Relaxed crystal structures

PdIn2I8 (C2/m), relaxed in r2SCAN+rVV10:
{"group": "C2/m", "cell": {"a": 14.209, "b": 8.284, "c": 7.775, "beta": 94.28}, "sites": [["Pd", "2a", 0, 0, 0], ["In", "4i", 0.2128, 0, 0.3424], ["I", "4i", 0.1623, 0, 0.6697], ["I", "4i", 0.3989, 0, 0.319], ["I", "8j", 0.1122, 0.2295, 0.1353]]}

Cs2PdTe2 (C2/m), relaxed in r2SCAN+rVV10:
{"group": "I2/m", "cell": {"a": 4.073, "b": 8.319, "c": 11.361, "beta": 104.06}, "sites": [["Pd", "2a", 0, 0, 0], ["Te", "4h", 0, 0.2934, 0.5], ["Cs", "4i", 0.3706, 0, 0.3004]]}

Cs2PdTe2 (Pmmn), relaxed in r2SCAN+rVV10:
{"group": "Pmmn", "origin": 2, "cell": {"a": 8.317, "b": 11.018, "c": 4.073}, "sites": [["Cs", "4e", 0.25, 0.5503, 0.0964], ["Pd", "2a", 0.25, 0.25, 0.9034], ["Te", "4f", 0.0432, 0.25, 0.408]]}

Cs4PdTe2Cl2 (Cmmm), relaxed in r2SCAN+rVV10:
{"group": "Cmmm", "cell": {"a": 8.196, "b": 19.58, "c": 4.073}, "sites": [["Pd", "2a", 0, 0, 0], ["Te", "4h", 0.2131, 0, 0.5], ["Cs", "4i", 0, 0.1621, 0], ["Cs", "4i", 0, 0.3728, 0], ["Cl", "4f", 0.25, 0.25, 0.5]]}

K2PdAs2 (Cmcm), relaxed in r2SCAN+rVV10:
{"group": "Cmcm", "cell": {"a": 12.843, "b": 6.879, "c": 6.587}, "sites": [["Pd", "4a", 0, 0, 0], ["As", "8g", 0.0933, 0.2102, 0.25], ["K", "8g", 0.149, 0.6925, 0.25]]}

Cs2CuPdI5 (P4/mmm), relaxed in r2SCAN:
{"group": "P4/mmm", "cell": {"a": 8.339, "c": 5.134}, "sites": [["Pd", "1a", 0, 0, 0], ["Cs", "2e", 0, 0.5, 0.5], ["I", "4j", 0.2258, 0.2258, 0], ["Cu", "1c", 0.5, 0.5, 0], ["I", "1d", 0.5, 0.5, 0.5]]}

Cs2PdAuI5 (P4/mmm), relaxed in r2SCAN:
{"group": "P4/mmm", "cell": {"a": 8.304, "c": 5.435}, "sites": [["Pd", "1a", 0, 0, 0], ["Cs", "2e", 0, 0.5, 0.5], ["I", "4j", 0.2267, 0.2267, 0], ["Au", "1c", 0.5, 0.5, 0], ["I", "1d", 0.5, 0.5, 0.5]]}

Cs2CuPdCl5 (P4/mmm), relaxed in r2SCAN:
{"group": "P4/mmm", "cell": {"a": 7.308, "c": 4.626}, "sites": [["Pd", "1a", 0, 0, 0], ["Cs", "2e", 0, 0.5, 0.5], ["Cl", "4j", 0.2278, 0.2278, 0], ["Cu", "1c", 0.5, 0.5, 0], ["Cl", "1d", 0.5, 0.5, 0.5]]}

Cs4PdTe2Br2 (Cmmm), relaxed in r2SCAN+rVV10:
{"group": "Cmmm", "cell": {"a": 8.362, "b": 20.079, "c": 4.115}, "sites": [["Pd", "2a", 0, 0, 0], ["Te", "4h", 0.2084, 0, 0.5], ["Cs", "4i", 0, 0.1571, 0], ["Cs", "4i", 0, 0.3765, 0], ["Br", "4f", 0.25, 0.25, 0.5]]}

Cs2Rb2PdTe2Cl2 (Cmmm), relaxed in r2SCAN+rVV10:
{"group": "Cmmm", "cell": {"a": 8.088, "b": 18.901, "c": 4.034}, "sites": [["Pd", "2a", 0, 0, 0], ["Te", "4h", 0.2142, 0, 0.5], ["Rb", "4i", 0, 0.1655, 0], ["Cs", "4i", 0, 0.373, 0], ["Cl", "4f", 0.25, 0.25, 0.5]]}

Rb2K2PdTe2Cl2 (Cmmm), relaxed in r2SCAN+rVV10:
{"group": "Cmmm", "cell": {"a": 7.825, "b": 18.1, "c": 3.954}, "sites": [["Pd", "2a", 0, 0, 0], ["Te", "4h", 0.2241, 0, 0.5], ["K", "4i", 0, 0.1671, 0], ["Rb", "4i", 0, 0.3718, 0], ["Cl", "4f", 0.25, 0.25, 0.5]]}

Cs2K2PdTe2Cl2 (Cmmm), relaxed in r2SCAN+rVV10:
{"group": "Cmmm", "cell": {"a": 8.011, "b": 18.432, "c": 4.007}, "sites": [["Cs", "4i", 0, 0.3726, 0], ["K", "4i", 0, 0.1671, 0], ["Pd", "2a", 0, 0, 0], ["Te", "4h", 0.2152, 0, 0.5], ["Cl", "4f", 0.25, 0.25, 0.5]]}

Cs2K2PdTe2Cl2 (Pbam), relaxed in r2SCAN+rVV10:
{"group": "Pbam", "cell": {"a": 7.954, "b": 18.577, "c": 4.006}, "sites": [["Cs", "4g", 0.0546, 0.3752, 0], ["K", "4g", 0.0655, 0.1708, 0], ["Pd", "2a", 0, 0, 0], ["Te", "4h", 0.213, 0.0197, 0.5], ["Cl", "4h", 0.1909, 0.7572, 0.5]]}

Cs2Rb2PdTe2Cl2 (Cmmm), relaxed in rev-vdW-DF2:
{"group": "Cmmm", "cell": {"a": 8.09, "b": 18.987, "c": 4.056}, "sites": [["Pd", "2a", 0, 0, 0], ["Te", "4h", 0.215, 0, 0.5], ["Rb", "4i", 0, 0.166, 0], ["Cs", "4i", 0, 0.3735, 0], ["Cl", "4f", 0.25, 0.25, 0.5]]}

Cs2Rb2PdTe2Cl2 (Pbam), relaxed in rev-vdW-DF2:
{"group": "Pbam", "cell": {"a": 8.089, "b": 18.985, "c": 4.057}, "sites": [["Cs", "4g", 0.0113, 0.3736, 0], ["Rb", "4g", 0.0138, 0.1662, 0], ["Pd", "2a", 0, 0, 0], ["Te", "4h", 0.215, 0.0035, 0.5], ["Cl", "4h", 0.2386, 0.7517, 0.5]]}

Cs2Rb2PdTe2Cl2 (Cmmm), relaxed in r2SCAN+rVV10:
{"group": "Cmmm", "cell": {"a": 8.248, "b": 19.203, "c": 4.121}, "sites": [["Pd", "2a", 0, 0, 0], ["Te", "4h", 0.2063, 0, 0.5], ["Rb", "4j", 0, 0.1713, 0.5], ["Cs", "4i", 0, 0.3889, 0], ["Cl", "4e", 0.25, 0.25, 0]]}

Cs2Rb2PdTe2Cl2 (Cmcm), relaxed in r2SCAN+rVV10:
{"group": "Cmcm", "cell": {"a": 4.036, "b": 37.59, "c": 8.105}, "sites": [["Cs", "4c", 0, 0.9975, 0.25], ["Cs", "4c", 0, 0.8858, 0.25], ["Rb", "4c", 0, 0.0994, 0.25], ["Rb", "4c", 0, 0.7655, 0.25], ["Pd", "4c", 0, 0.1831, 0.25], ["Te", "8f", 0, 0.6794, 0.036], ["Cl", "8f", 0, 0.555, 0.0006]]}
